Relaxed structures from a DFT study of these cases:
- an O vacancy with added N near the interface of amorphous SiO2 on amorphous InGaZnO4 (model 2)
- an O vacancy near the interface of amorphous SiO2 on amorphous InGaZnO4 (model 2)

They can include metastable forms and reference structures, such as a clean host or a free molecule. Learned potentials proposed many of the starting structures, and made any amorphous part.

A periodic cell (Ga20In20NO149Si35Zn20, charge +2, net moment 1 μB), relaxed in r2SCAN:
245
Lattice="11 0 0 0 11 0 0 0 26.7144" pbc="T T T"
Zn 8.788 1.704 0.008
In 0.137 8.992 0.027
O 6.871 1.497 0.12
O 3.642 8.977 0.195
O 10.292 0.108 0.357
O 7.08 3.958 0.555
O 6.673 6.985 0.794
O 6.946 9.578 0.804
Zn 5.875 0.143 0.943
Zn 10.524 4.197 1.086
Ga 2.629 10.504 1.121
Zn 2.685 7.531 1.237
O 9.807 8.322 1.516
O 9.484 2.558 1.623
O 3.93 6.166 1.686
O 4.271 0.038 1.842
Zn 2.284 2.575 1.794
O 1.519 9.181 1.785
O 9.096 5.483 1.965
O 1.612 0.842 2.097
O 1.027 4.109 2.223
Zn 10.586 0.964 2.414
Zn 10.618 6.897 2.481
In 8.26 9.271 2.509
In 7.824 3.418 2.616
In 5.662 6.636 2.612
O 1.47 6.888 2.933
O 3.484 3.328 3.024
In 2.798 5.267 3.224
O 9.039 0.003 3.29
O 6.55 1.995 3.38
O 7.412 7.594 3.513
Ga 4.629 10.243 3.511
O 6.745 5.05 3.614
Ga 1.681 8.632 3.633
O 3.597 8.733 3.682
O 6.475 10.189 3.736
Ga 8.485 5.945 3.829
Zn 4.767 2.402 4.058
In 0.143 3.701 4.082
O 0.185 1.693 4.21
Zn 1.942 0.857 4.301
O 9.122 4.063 4.317
O 4.431 6.245 4.422
O 10.046 6.719 4.426
O 3.9 0.599 4.52
Ga 7.311 0.737 4.516
O 0.949 10.058 4.588
Zn 10.089 0.077 5.069
O 1.603 4.755 5.176
Zn 6.894 8.62 5.23
Ga 5.719 5.14 5.347
Ga 3.72 7.718 5.466
O 1.802 7.823 5.524
O 8.676 1.355 5.623
O 4.577 3.642 5.645
O 5.047 9.021 5.944
O 8.438 9.545 5.948
O 6.606 6.728 6.136
O 6.222 0.961 6.222
O 2.331 1.85 6.223
Ga 2.788 3.657 6.206
In 0.231 6.417 6.19
In 9.025 3.281 6.436
O 7.049 4.227 6.376
In 4.345 0.061 6.55
Ga 1.104 9.522 6.454
O 10.985 0.004 6.87
O 9.531 5.336 7.009
O 3.955 6.665 7.019
Zn 7.929 0.46 7.329
Zn 6.144 2.72 7.283
Ga 7.745 5.819 7.306
O 2.708 9.899 7.253
Ga 0.878 1.509 7.388
O 10.918 3.079 7.36
O 10.887 8.345 7.413
Zn 5.529 7.713 7.539
Ga 9.059 8.866 7.53
O 2.777 4.138 7.961
O 8.041 2.317 8.125
O 1.046 6.11 8.206
O 8.219 7.422 8.304
Ga 2.954 6.002 8.395
O 4.425 0.653 8.582
O 8.381 10.149 8.709
Zn 0.152 4.438 8.779
Zn 3.341 2.505 8.884
O 1.66 1.444 9.049
O 5.397 3.091 9.005
O 7.196 5.264 9.034
O 5.411 8.802 9.02
Ga 0.65 7.846 9.237
In 3.514 9.746 9.191
O 2.564 7.76 9.528
Ga 8.595 2.716 9.829
O 4.206 5.817 9.787
Ga 8.717 6.189 9.8
Ga 5.664 4.676 9.912
O 0.494 9.61 9.996
Zn 9.792 10.57 10.024
O 9.96 1.509 10.092
O 9.491 4.396 10.131
O 10.304 7.111 10.224
In 6.971 8.93 10.345
In 5.281 1.375 10.448
Ga 0.687 1.966 10.5
O 3.664 2.633 10.845
O 1.021 3.814 10.755
O 7.35 2.153 11.102
Ga 3.701 7.087 11.141
O 3.457 10.606 11.064
O 7.856 7.109 11.162
O 6.059 10.638 11.299
O 8.685 9.735 11.493
Ga 2.709 3.912 11.646
O 5.908 4.742 11.734
In 1.534 10.111 11.736
O 5.305 7.893 11.849
Zn 10.548 4.653 11.919
O 0.879 1.102 12.086
O 2.98 5.675 12.21
In 9.633 7.945 12.247
O 2.689 8.259 12.264
In 7.57 0.376 12.477
Zn 6.912 3.391 12.681
O 10.764 6.295 12.818
In 6.677 6.406 12.777
In 4.35 9.649 12.775
Zn 1.448 7.032 13.161
O 0.28 9.063 13.272
O 2.531 3.418 13.406
O 6.127 1.853 13.473
O 8.068 4.74 13.521
O 10.316 3.458 13.588
O 8.973 0.7 13.834
O 8.148 7.582 13.817
O 2.419 10.482 13.786
In 0.915 2.085 13.895
O 5.603 10.488 14.161
In 3.437 5.056 14.259
O 5.249 6.209 14.388
Si 1.112 9.845 14.471
Si 9.155 4.091 14.569
Si 5.578 0.999 14.755
O 0.15 0.064 14.982
O 2.142 6.491 15.052
Si 9.508 10.967 15.14
O 4.122 1.519 15.256
O 8.962 9.475 15.336
O 8.276 3.009 15.401
Si 8.143 8.095 15.355
O 3.995 8.232 15.576
O 1.606 2.456 15.734
Si 5.268 7.23 15.687
O 1.4 8.896 15.734
O 9.828 4.997 15.751
O 6.57 8.144 15.771
O 6.581 1.139 16.029
Si 2.494 7.754 16.028
O 3.833 3.98 16.149
Si 3.126 2.404 16.157
O 9.174 0.778 16.484
Si 7.968 1.845 16.474
O 8.819 7.207 16.502
O 5.05 6.22 16.935
Si 9.364 5.812 17.081
Si 4.615 4.742 17.416
O 2.528 7.5 17.607
O 3.124 1.981 17.704
O 5.887 3.879 17.816
O 8.213 5.044 17.923
O 7.95 2.403 17.984
O 10.533 6.15 18.148
O 0.723 0.791 18.442
Si 7.357 3.803 18.495
O 3.61 4.825 18.654
Si 1.994 1.774 18.834
Si 2.542 7.922 19.169
O 9.836 9.779 19.274
O 1.356 3.161 19.363
O 2.951 9.462 19.424
Si 10.832 0.048 19.589
Si 10.827 6.552 19.695
O 1.089 7.552 19.748
O 2.875 1.074 20.007
O 3.608 7.053 19.999
O 7.276 3.778 20.104
Si 3.77 5.465 20.142
O 9.898 1.118 20.403
O 9.648 7.41 20.42
O 0.103 5.179 20.527
Si 2.539 10.583 20.527
Si 9.261 8.968 20.601
Si 1.231 4.033 20.716
O 5.236 5.267 20.722
O 0.94 10.504 20.657
O 7.675 9.013 20.997
O 2.643 4.759 21.055
Si 6.436 4.407 21.333
Si 9.368 0.538 21.826
O 0.919 3.014 21.943
O 9.803 9.931 21.857
O 7.753 0.482 21.989
O 3.196 10.411 21.968
O 5.755 3.252 22.25
O 7.381 5.393 22.166
Si 7.242 9.944 22.28
O 5.655 9.823 22.404
O 10.011 1.45 22.993
Si 4.375 10.556 23.034
Si 0.398 2.238 23.232
O 4.803 1.071 23.412
O 8.878 7.275 23.385
O 9.584 4.837 23.453
Si 8.243 5.774 23.463
Si 5.183 2.62 23.595
O 7.866 9.602 23.759
O 1.403 1.157 23.956
O 3.806 3.313 24.188
O 0.919 5.842 24.326
Si 8.918 8.541 24.388
O 3.857 9.842 24.386
O 0.276 3.265 24.492
Si 10.713 4.78 24.579
O 6.309 2.868 24.76
O 7.413 5.544 24.807
O 3.223 7.273 24.872
O 10.347 9.067 24.858
Si 2.028 6.311 25.415
O 5.645 8.327 25.424
Si 4.04 8.6 25.389
Si 1.294 1.074 25.565
Si 3.319 3.459 25.717
O 8.223 8.011 25.817
O 2.671 4.901 25.997
O 10.098 4.942 26.093
N 10.56 1.097 26.164
O 2.213 2.309 26.243
O 1.765 10.677 26.177
Si 6.188 2.936 26.369
Si 6.789 8.283 26.535
O 1.27 7.109 26.61
O 4.594 3.105 26.699
In 8.171 5.729 26.679

A periodic cell (Ga20In20NO149Si35Zn20, charge +3), relaxed in r2SCAN:
245
Lattice="11 0 0 0 11 0 0 0 26.7144" pbc="T T T"
Zn 8.704 1.932 0.006
O 6.817 1.402 0.1
O 3.617 9.004 0.171
O 7.197 3.81 0.479
O 6.676 6.907 0.782
O 6.858 9.5 0.835
Zn 5.77 0.062 0.889
Ga 2.556 10.531 1.02
Zn 10.588 4.221 1.129
Zn 2.711 7.556 1.25
O 9.808 8.31 1.468
O 1.359 0.95 1.589
O 9.538 2.533 1.619
O 3.946 6.181 1.692
O 4.163 0.089 1.838
O 1.496 9.224 1.772
O 9.096 5.45 1.962
Zn 2.24 2.485 2.061
O 1.052 4.154 2.298
Zn 10.621 0.984 2.488
Zn 10.639 6.934 2.493
In 8.261 9.284 2.475
In 7.865 3.417 2.638
In 5.678 6.65 2.622
O 1.501 6.938 2.929
O 3.494 3.338 3.089
In 2.808 5.295 3.231
O 9.135 10.971 3.238
O 6.562 2.045 3.435
O 7.435 7.613 3.497
Ga 4.615 10.3 3.504
O 6.768 5.063 3.615
Ga 1.714 8.674 3.634
O 3.623 8.768 3.688
O 6.477 10.248 3.729
Ga 8.502 5.951 3.825
Zn 4.786 2.436 4.135
O 0.351 1.742 4.157
In 0.17 3.754 4.159
O 9.14 4.045 4.321
O 4.448 6.264 4.426
O 10.083 6.689 4.405
O 3.923 0.622 4.591
Ga 7.276 0.778 4.579
O 0.983 10.092 4.603
Zn 1.969 0.877 4.683
Zn 10.039 10.938 5.089
O 1.64 4.806 5.223
Zn 6.934 8.625 5.221
Ga 5.74 5.166 5.358
Ga 3.746 7.735 5.48
O 1.826 7.851 5.527
O 8.726 1.344 5.606
O 4.591 3.68 5.701
O 5.101 9.021 5.949
O 8.542 9.502 5.874
O 6.627 6.744 6.131
In 0.252 6.446 6.216
O 6.267 0.99 6.265
O 2.355 1.913 6.348
Ga 2.81 3.725 6.279
In 9.042 3.296 6.447
O 7.074 4.241 6.369
Ga 1.144 9.524 6.484
In 4.448 0.011 6.617
O 0.038 0.031 6.848
O 9.546 5.359 6.961
O 3.97 6.679 7.029
Zn 6.153 2.779 7.319
Ga 7.773 5.839 7.301
O 2.753 9.905 7.267
Zn 7.987 0.533 7.379
O 10.928 3.108 7.387
O 10.913 8.366 7.42
Ga 0.863 1.532 7.472
Ga 9.079 8.879 7.522
Zn 5.556 7.708 7.566
O 2.777 4.178 8.036
O 8.057 2.368 8.136
O 1.053 6.136 8.228
O 8.238 7.437 8.29
Ga 2.969 6.054 8.432
O 4.446 0.669 8.617
O 8.429 10.184 8.665
Zn 0.215 4.447 8.835
Zn 3.349 2.509 8.913
O 5.398 3.12 9.03
O 7.212 5.28 9.024
O 5.43 8.849 9.009
O 1.673 1.44 9.104
In 3.519 9.768 9.235
Ga 0.655 7.866 9.263
O 2.569 7.779 9.546
O 4.255 5.883 9.794
Ga 8.723 6.207 9.807
Ga 8.615 2.742 9.854
Ga 5.683 4.71 9.926
O 0.499 9.63 10.008
Zn 9.783 10.573 10.045
O 9.974 1.519 10.073
O 9.505 4.418 10.141
O 10.298 7.138 10.233
In 6.913 8.914 10.426
In 5.303 1.408 10.484
Ga 0.687 1.967 10.547
O 1.026 3.819 10.769
O 3.669 2.637 10.871
O 7.367 2.165 11.112
O 3.449 10.612 11.103
Ga 3.712 7.096 11.179
O 7.85 7.104 11.172
O 6.051 10.661 11.324
O 8.666 9.737 11.492
Ga 2.713 3.913 11.671
O 5.918 4.751 11.743
In 1.526 10.115 11.763
Zn 10.548 4.665 11.938
O 5.316 7.922 11.87
O 0.863 1.1 12.123
O 2.995 5.674 12.22
In 9.628 7.956 12.262
O 2.692 8.259 12.29
In 7.563 0.379 12.51
Zn 6.923 3.401 12.695
O 10.765 6.31 12.822
In 6.684 6.404 12.805
In 4.33 9.663 12.829
Zn 1.444 7.039 13.191
O 0.277 9.071 13.289
O 2.515 3.427 13.426
O 6.123 1.867 13.477
O 8.076 4.757 13.519
O 10.316 3.469 13.588
O 8.996 0.721 13.828
O 8.14 7.603 13.82
O 2.42 10.477 13.814
In 0.902 2.094 13.927
O 5.623 10.504 14.173
In 3.431 5.057 14.282
O 5.242 6.216 14.396
Si 1.109 9.846 14.497
Si 9.16 4.107 14.571
Si 5.58 1.018 14.767
O 0.153 0.07 15.002
O 2.137 6.494 15.065
Si 9.509 10.985 15.144
O 4.117 1.524 15.254
O 8.94 9.502 15.328
O 8.278 3.026 15.396
Si 8.135 8.117 15.36
O 3.986 8.24 15.581
O 9.838 5.019 15.74
Si 5.26 7.238 15.698
O 1.604 2.464 15.759
O 6.564 8.148 15.78
O 1.388 8.892 15.756
O 6.582 1.166 16.037
Si 2.489 7.755 16.046
Si 3.127 2.403 16.17
O 3.832 3.978 16.161
O 9.176 0.798 16.485
Si 7.973 1.867 16.477
O 8.835 7.235 16.494
O 5.035 6.228 16.943
Si 9.375 5.837 17.068
Si 4.614 4.746 17.425
O 2.529 7.491 17.621
O 3.13 1.958 17.711
O 5.896 3.893 17.808
O 8.216 5.075 17.901
O 7.969 2.43 17.982
O 10.548 6.167 18.13
O 0.706 0.783 18.429
Si 7.37 3.832 18.478
O 3.612 4.814 18.665
Si 1.979 1.765 18.823
Si 2.539 7.912 19.184
O 9.81 9.773 19.249
O 1.341 3.162 19.325
O 2.939 9.455 19.431
Si 10.806 0.042 19.567
Si 10.82 6.553 19.684
O 1.087 7.543 19.765
O 2.838 1.071 20.015
O 3.604 7.041 20.015
O 7.298 3.815 20.084
Si 3.753 5.45 20.156
O 9.861 1.11 20.379
O 9.634 7.403 20.404
O 0.071 5.169 20.505
Si 2.503 10.576 20.523
Si 9.235 8.958 20.571
O 0.903 10.493 20.644
Si 1.2 4.025 20.679
O 5.206 5.232 20.76
O 2.607 4.746 21.049
O 7.646 8.984 20.959
Si 6.439 4.387 21.319
Si 9.307 0.528 21.789
O 9.755 9.926 21.835
O 0.861 2.992 21.892
O 7.693 0.456 21.951
O 3.148 10.398 21.972
O 5.816 3.178 22.203
O 7.363 5.373 22.178
Si 7.201 9.911 22.235
O 5.615 9.784 22.362
O 9.921 1.456 22.968
Si 4.352 10.528 23.005
Si 0.337 2.208 23.165
O 4.781 1.04 23.398
O 8.864 7.239 23.382
Si 5.218 2.578 23.547
O 9.569 4.798 23.467
Si 8.231 5.739 23.465
O 7.819 9.569 23.724
O 1.313 1.062 23.833
O 3.879 3.344 24.129
O 0.899 5.806 24.346
Si 8.864 8.515 24.363
O 3.854 9.813 24.368
O 0.277 3.209 24.455
Si 10.71 4.721 24.577
O 6.346 2.789 24.724
O 7.407 5.518 24.816
O 10.303 9.044 24.833
O 3.195 7.244 24.883
Si 1.341 1.006 25.439
Si 2.033 6.244 25.421
O 5.612 8.262 25.431
Si 4.018 8.574 25.37
Si 3.347 3.409 25.648
O 8.195 8.005 25.81
N 10.443 1.062 26.033
O 2.296 2.191 26.036
O 2.664 4.829 25.977
O 1.67 10.562 26.043
O 10.101 4.844 26.102
Si 6.182 2.853 26.326
Si 6.759 8.217 26.535
O 10.088 0.005 26.555
O 1.288 7.028 26.643
O 4.611 3.098 26.663
In 8.186 5.677 26.673
In 0.169 8.861 26.678

A periodic cell (Ga20In20NO149Si35Zn20, charge +3, net moment 2 μB), relaxed in r2SCAN:
245
Lattice="11 0 0 0 11 0 0 0 26.7144" pbc="T T T"
O 4.604 3.157 0.036
In 0.138 8.886 0.011
O 3.83 9.121 0.132
O 6.514 1.195 0.35
O 7.138 3.692 0.59
Zn 5.396 10.599 0.567
O 6.692 6.764 0.701
O 6.841 9.355 0.779
Zn 8.29 1.039 1.036
Zn 10.473 4.037 1.036
Zn 2.766 7.685 1.243
Ga 2.48 10.67 1.224
O 9.841 8.268 1.506
O 9.467 2.501 1.719
Zn 2.279 2.695 1.741
O 3.922 6.26 1.667
O 1.504 9.229 1.765
O 4.141 0.091 1.893
O 9.061 5.408 1.958
O 1.511 0.998 2.119
O 0.966 4.163 2.213
Zn 10.624 6.773 2.416
In 8.223 9.174 2.431
O 8.96 0.052 2.582
Zn 10.625 1.04 2.559
In 5.685 6.607 2.566
In 7.826 3.449 2.691
O 1.46 6.946 2.909
O 3.456 3.431 2.989
In 2.781 5.358 3.226
O 6.495 2.1 3.496
O 7.386 7.597 3.487
Ga 4.597 10.308 3.531
O 6.739 5.08 3.639
Ga 1.619 8.657 3.659
O 3.532 8.816 3.714
Ga 8.483 5.955 3.838
O 6.456 10.247 3.794
Zn 4.682 2.488 4.048
In 0.139 3.728 4.084
O 0.132 1.71 4.352
O 9.12 4.07 4.36
O 4.425 6.308 4.398
O 10.062 6.701 4.384
Zn 1.902 0.902 4.465
O 3.876 0.66 4.566
O 0.842 10.088 4.598
Ga 7.068 0.82 4.667
Zn 10.028 0.02 5.223
O 1.588 4.787 5.182
Zn 6.89 8.661 5.218
Ga 5.685 5.197 5.357
Ga 3.711 7.772 5.465
O 1.778 7.859 5.519
O 8.613 1.301 5.557
O 4.534 3.704 5.652
O 8.568 9.487 5.812
O 5.047 9.071 5.953
O 6.598 6.774 6.123
Ga 2.761 3.71 6.244
In 0.209 6.43 6.198
O 6.167 1.012 6.344
O 2.32 1.887 6.28
In 9.016 3.298 6.427
O 7.025 4.26 6.364
Ga 1.089 9.522 6.489
In 4.292 0.093 6.606
O 0.002 0.019 6.944
O 9.505 5.363 6.979
O 3.944 6.69 7.003
Zn 6.107 2.824 7.328
Ga 7.731 5.852 7.298
O 2.696 9.889 7.272
Zn 7.893 0.546 7.416
Ga 0.858 1.546 7.448
O 10.896 3.109 7.375
O 10.875 8.35 7.415
Zn 5.518 7.744 7.544
Ga 9.049 8.877 7.49
O 2.763 4.174 7.999
O 8.036 2.382 8.114
O 1.033 6.127 8.205
O 8.198 7.452 8.285
Ga 2.95 6.05 8.407
O 4.383 0.672 8.627
O 8.397 10.181 8.636
Zn 0.171 4.453 8.822
Zn 3.325 2.537 8.926
O 5.374 3.115 9.046
O 7.186 5.282 9.022
O 5.396 8.833 9.023
O 1.651 1.473 9.091
Ga 0.636 7.858 9.248
In 3.493 9.758 9.232
O 2.548 7.769 9.528
Ga 8.593 2.74 9.84
O 4.226 5.868 9.782
Ga 8.702 6.204 9.796
Ga 5.663 4.708 9.934
O 0.491 9.624 9.999
Zn 9.775 10.564 10.004
O 9.947 1.512 10.069
O 9.48 4.414 10.135
O 10.28 7.129 10.216
In 6.895 8.897 10.42
In 5.251 1.386 10.499
Ga 0.659 1.972 10.539
O 0.999 3.824 10.765
O 3.644 2.647 10.881
O 7.346 2.161 11.093
O 3.443 10.618 11.101
Ga 3.7 7.092 11.163
O 7.84 7.095 11.171
O 6.044 10.65 11.313
O 8.661 9.729 11.459
Ga 2.679 3.921 11.672
O 5.908 4.749 11.748
In 1.514 10.122 11.756
Zn 10.524 4.656 11.942
O 5.304 7.91 11.865
O 0.852 1.107 12.116
O 2.983 5.679 12.217
In 9.621 7.955 12.249
O 2.679 8.262 12.267
In 7.572 0.378 12.473
Zn 6.92 3.394 12.686
O 10.756 6.308 12.807
In 6.682 6.398 12.808
In 4.318 9.652 12.826
Zn 1.44 7.032 13.171
O 0.269 9.07 13.279
O 2.493 3.437 13.427
O 6.142 1.848 13.46
O 8.07 4.742 13.531
O 10.307 3.453 13.59
O 8.976 0.676 13.831
O 8.144 7.593 13.817
O 2.412 10.474 13.805
In 0.901 2.086 13.935
O 5.609 10.491 14.166
In 3.433 5.056 14.278
O 5.241 6.216 14.392
Si 1.102 9.84 14.489
Si 9.156 4.091 14.582
Si 5.587 1.006 14.75
O 0.15 0.067 14.995
O 2.13 6.491 15.045
Si 9.506 10.955 15.146
O 4.126 1.541 15.212
O 8.98 9.457 15.349
O 8.286 3.008 15.414
Si 8.136 8.094 15.363
O 3.98 8.239 15.561
O 9.848 5.003 15.745
Si 5.26 7.246 15.687
O 1.383 8.886 15.747
O 1.621 2.46 15.763
O 6.559 8.164 15.759
O 6.577 1.15 16.029
Si 2.485 7.748 16.028
Si 3.15 2.403 16.155
O 3.847 3.984 16.157
O 9.169 0.765 16.485
Si 7.97 1.839 16.483
O 8.781 7.181 16.504
O 5.045 6.24 16.937
Si 9.398 5.815 17.081
Si 4.66 4.745 17.408
O 2.536 7.466 17.599
O 3.19 1.933 17.686
O 5.965 3.906 17.738
O 7.97 2.382 17.996
O 8.303 5.021 17.969
O 10.588 6.201 18.108
O 0.763 0.783 18.426
Si 7.398 3.796 18.489
O 3.707 4.783 18.685
Si 2.047 1.755 18.808
Si 2.59 7.895 19.158
O 1.43 3.168 19.289
O 9.878 9.773 19.257
O 2.982 9.443 19.383
Si 10.872 0.041 19.57
Si 10.87 6.542 19.672
O 1.159 7.503 19.777
O 2.909 1.055 19.997
O 3.694 7.046 19.963
O 7.256 3.761 20.09
Si 3.817 5.46 20.16
O 9.945 1.103 20.403
O 9.701 7.402 20.407
O 0.1 5.136 20.465
Si 2.572 10.555 20.493
Si 1.262 4.025 20.644
Si 9.316 8.959 20.585
O 0.976 10.481 20.635
O 5.233 5.234 20.84
O 2.635 4.794 21.032
O 7.73 9.012 20.975
Si 6.503 4.416 21.354
Si 9.444 0.519 21.834
O 0.983 2.959 21.84
O 9.857 9.906 21.856
O 3.225 10.343 21.935
O 7.831 0.472 22.025
O 7.498 5.447 22.074
Si 7.303 9.932 22.261
O 5.964 3.278 22.374
O 5.713 9.836 22.355
O 10.127 1.42 22.993
Si 4.425 10.563 22.958
Si 0.507 2.232 23.164
O 4.786 1.098 23.289
O 9.646 4.785 23.425
Si 8.324 5.749 23.408
O 8.996 7.235 23.39
Si 5.283 2.583 23.628
O 7.887 9.535 23.745
O 1.534 1.16 23.908
O 3.928 3.344 24.199
O 0.468 3.312 24.387
O 0.917 5.91 24.355
Si 8.957 8.505 24.38
O 3.969 9.882 24.36
Si 10.778 4.763 24.547
O 7.439 5.476 24.718
O 6.337 2.604 24.88
O 3.211 7.337 24.855
O 10.369 9.091 24.873
O 5.688 8.177 25.337
Si 4.119 8.605 25.318
Si 2.059 6.339 25.416
Si 1.408 1.133 25.505
Si 3.403 3.509 25.704
O 8.282 7.929 25.797
N 10.682 1.379 26.013
O 2.72 4.936 25.968
O 10.144 4.859 26.064
O 2.294 2.337 26.221
O 1.681 10.731 26.234
O 9.849 0.538 26.361
Si 6.152 2.686 26.481
Si 6.821 8.078 26.463
In 8.145 5.457 26.608
O 1.355 7.132 26.648

A periodic cell (Ga20In20NO149Si35Zn20, charge +3, net moment 2 μB), relaxed in HSE06:
245
Lattice="11 0 0 0 11 0 0 0 26.7144" pbc="T T T"
O 4.604 3.13 0.023
O 3.877 9.084 0.071
O 6.492 1.16 0.344
Zn 5.371 10.546 0.535
O 7.13 3.656 0.584
O 6.712 6.731 0.673
O 6.834 9.307 0.758
Zn 8.285 1.018 1.002
Zn 10.446 4.021 1.047
Zn 2.82 7.713 1.217
Ga 2.44 10.719 1.236
O 9.892 8.228 1.465
O 9.433 2.485 1.715
O 3.954 6.285 1.695
O 1.532 9.233 1.75
Zn 2.255 2.741 1.753
O 4.125 0.052 1.879
O 9.046 5.386 1.948
O 1.485 1.044 2.092
O 0.936 4.193 2.226
Zn 10.665 6.753 2.414
In 8.267 9.127 2.351
O 8.974 10.998 2.509
Zn 10.602 1.05 2.568
In 5.723 6.604 2.555
In 7.822 3.444 2.695
O 1.497 6.964 2.914
O 3.435 3.464 3.007
In 2.809 5.395 3.244
O 6.487 2.125 3.518
O 7.412 7.605 3.453
Ga 4.59 10.338 3.536
O 6.757 5.092 3.64
Ga 1.651 8.67 3.658
Ga 8.506 5.943 3.814
O 3.546 8.841 3.751
O 6.437 10.273 3.82
Zn 4.665 2.514 4.063
In 0.151 3.739 4.096
O 0.126 1.726 4.345
O 9.131 4.06 4.351
O 4.445 6.332 4.407
O 10.085 6.674 4.367
Zn 1.885 0.913 4.527
O 3.871 0.676 4.591
O 0.864 10.09 4.598
Ga 7.043 0.838 4.685
O 1.582 4.803 5.191
Zn 6.907 8.677 5.19
Zn 10.014 0.003 5.251
Ga 5.702 5.222 5.358
Ga 3.728 7.79 5.482
O 1.789 7.868 5.53
O 8.603 1.307 5.555
O 4.537 3.744 5.657
O 8.6 9.473 5.795
O 5.07 9.079 5.984
O 6.61 6.788 6.121
In 0.216 6.45 6.199
O 2.304 1.938 6.289
Ga 2.767 3.747 6.254
O 6.161 1.037 6.365
In 9.01 3.311 6.418
O 7.035 4.278 6.365
Ga 1.112 9.528 6.49
In 4.321 0.079 6.624
O 0.042 0.036 6.928
O 9.514 5.372 6.953
O 3.944 6.723 7.027
Zn 6.111 2.857 7.342
Ga 7.748 5.867 7.29
O 2.713 9.903 7.286
Zn 7.899 0.583 7.423
O 10.864 3.112 7.391
O 10.891 8.368 7.419
Ga 0.856 1.574 7.456
Ga 9.061 8.888 7.484
Zn 5.534 7.76 7.558
O 2.775 4.205 8.005
O 8.037 2.414 8.12
O 1.024 6.141 8.211
O 8.222 7.456 8.267
Ga 2.943 6.078 8.422
O 4.375 0.68 8.641
O 8.432 10.21 8.597
Zn 0.13 4.481 8.814
Zn 3.305 2.565 8.949
O 7.162 5.33 9.015
O 1.628 1.512 9.104
O 5.372 3.141 9.06
O 5.397 8.838 9.053
In 3.5 9.759 9.245
Ga 0.617 7.874 9.26
O 2.527 7.784 9.545
Ga 8.59 2.756 9.848
O 4.211 5.892 9.806
Ga 8.675 6.239 9.801
Ga 5.653 4.739 9.94
O 0.458 9.628 10.031
Zn 9.74 10.566 10.014
O 9.926 1.521 10.111
O 9.457 4.436 10.133
O 10.253 7.151 10.222
In 5.254 1.415 10.483
In 6.815 8.892 10.515
Ga 0.639 1.98 10.56
O 0.984 3.823 10.799
O 3.654 2.665 10.898
O 7.337 2.174 11.097
O 3.407 10.587 11.112
Ga 3.672 7.096 11.194
O 7.81 7.103 11.193
O 6.015 10.691 11.327
O 8.608 9.728 11.465
Ga 2.664 3.916 11.698
O 5.922 4.771 11.751
In 1.485 10.125 11.768
O 5.275 7.923 11.905
Zn 10.508 4.662 11.957
O 0.85 1.116 12.136
O 2.978 5.672 12.239
In 9.588 7.968 12.256
O 2.652 8.259 12.291
In 7.555 0.401 12.47
Zn 6.897 3.4 12.698
O 10.723 6.328 12.798
In 6.669 6.394 12.841
In 4.263 9.664 12.853
Zn 1.403 7.042 13.195
O 0.239 9.079 13.284
O 6.155 1.84 13.478
O 2.477 3.451 13.453
O 10.286 3.44 13.602
O 8.042 4.722 13.588
O 8.12 7.592 13.833
O 2.373 10.477 13.815
O 8.916 0.6 13.872
In 0.892 2.096 13.95
O 5.546 10.499 14.18
In 3.407 5.068 14.299
O 5.22 6.216 14.415
Si 1.066 9.844 14.497
Si 9.145 4.065 14.61
Si 5.571 1.007 14.758
O 0.114 0.062 15.013
O 2.109 6.498 15.05
O 4.125 1.586 15.201
Si 9.476 10.909 15.183
Si 8.113 8.065 15.387
O 9.003 9.396 15.405
O 8.312 2.966 15.452
O 3.955 8.243 15.562
Si 5.235 7.255 15.701
O 1.36 8.885 15.746
O 1.616 2.453 15.771
O 9.854 4.979 15.759
O 6.536 8.169 15.769
O 6.554 1.135 16.041
Si 2.464 7.753 16.03
Si 3.143 2.419 16.159
O 3.814 4.008 16.183
O 9.126 0.708 16.523
Si 7.949 1.802 16.509
O 8.706 7.109 16.517
O 5.001 6.264 16.955
Si 9.407 5.787 17.095
Si 4.682 4.751 17.406
O 6.032 3.946 17.605
O 2.513 7.463 17.595
O 3.204 1.928 17.679
O 7.934 2.342 18.023
O 8.383 4.961 18.029
O 10.605 6.233 18.085
O 0.785 0.788 18.42
Si 7.392 3.78 18.472
O 3.831 4.727 18.75
Si 2.068 1.752 18.804
Si 2.599 7.885 19.151
O 9.907 9.774 19.231
O 1.462 3.167 19.285
O 2.99 9.432 19.367
Si 10.894 0.042 19.556
Si 10.883 6.542 19.655
O 1.182 7.481 19.788
O 3.719 7.04 19.929
O 2.933 1.043 19.982
O 7.131 3.773 20.052
Si 3.84 5.465 20.195
O 9.961 1.101 20.379
O 0.092 5.123 20.427
O 9.721 7.409 20.385
Si 2.591 10.547 20.474
Si 1.264 4.03 20.63
Si 9.338 8.964 20.553
O 0.996 10.484 20.62
O 7.754 9.018 20.934
O 2.616 4.825 21.021
O 5.2 5.28 20.991
Si 6.484 4.416 21.373
Si 9.461 0.519 21.808
O 0.99 2.969 21.828
O 9.873 9.909 21.824
O 3.252 10.329 21.908
O 7.853 0.468 22.001
O 7.543 5.406 22.052
Si 7.334 9.927 22.227
O 5.745 9.831 22.31
O 5.992 3.25 22.38
Si 4.456 10.541 22.924
O 10.141 1.42 22.964
Si 0.517 2.232 23.146
O 4.808 1.071 23.277
O 9.666 4.778 23.423
Si 8.345 5.734 23.392
O 9.006 7.221 23.374
Si 5.301 2.552 23.623
O 7.915 9.523 23.708
O 1.54 1.158 23.888
O 3.947 3.314 24.184
O 4.01 9.838 24.312
O 0.477 3.302 24.373
O 0.925 5.892 24.365
Si 8.971 8.491 24.361
Si 10.786 4.748 24.55
O 7.454 5.464 24.695
O 3.236 7.306 24.8
O 6.343 2.571 24.88
O 10.381 9.068 24.864
O 5.716 8.12 25.288
Si 4.155 8.562 25.264
Si 2.094 6.321 25.39
Si 1.415 1.137 25.483
Si 3.417 3.49 25.682
O 8.294 7.925 25.774
O 2.761 4.927 25.943
N 10.689 1.381 25.978
O 10.138 4.832 26.059
O 2.293 2.342 26.195
O 1.7 10.743 26.222
O 9.837 0.566 26.286
Si 6.831 8.04 26.431
Si 6.145 2.649 26.477
In 8.13 5.402 26.583
O 1.417 7.128 26.625
In 0.181 8.844 26.691
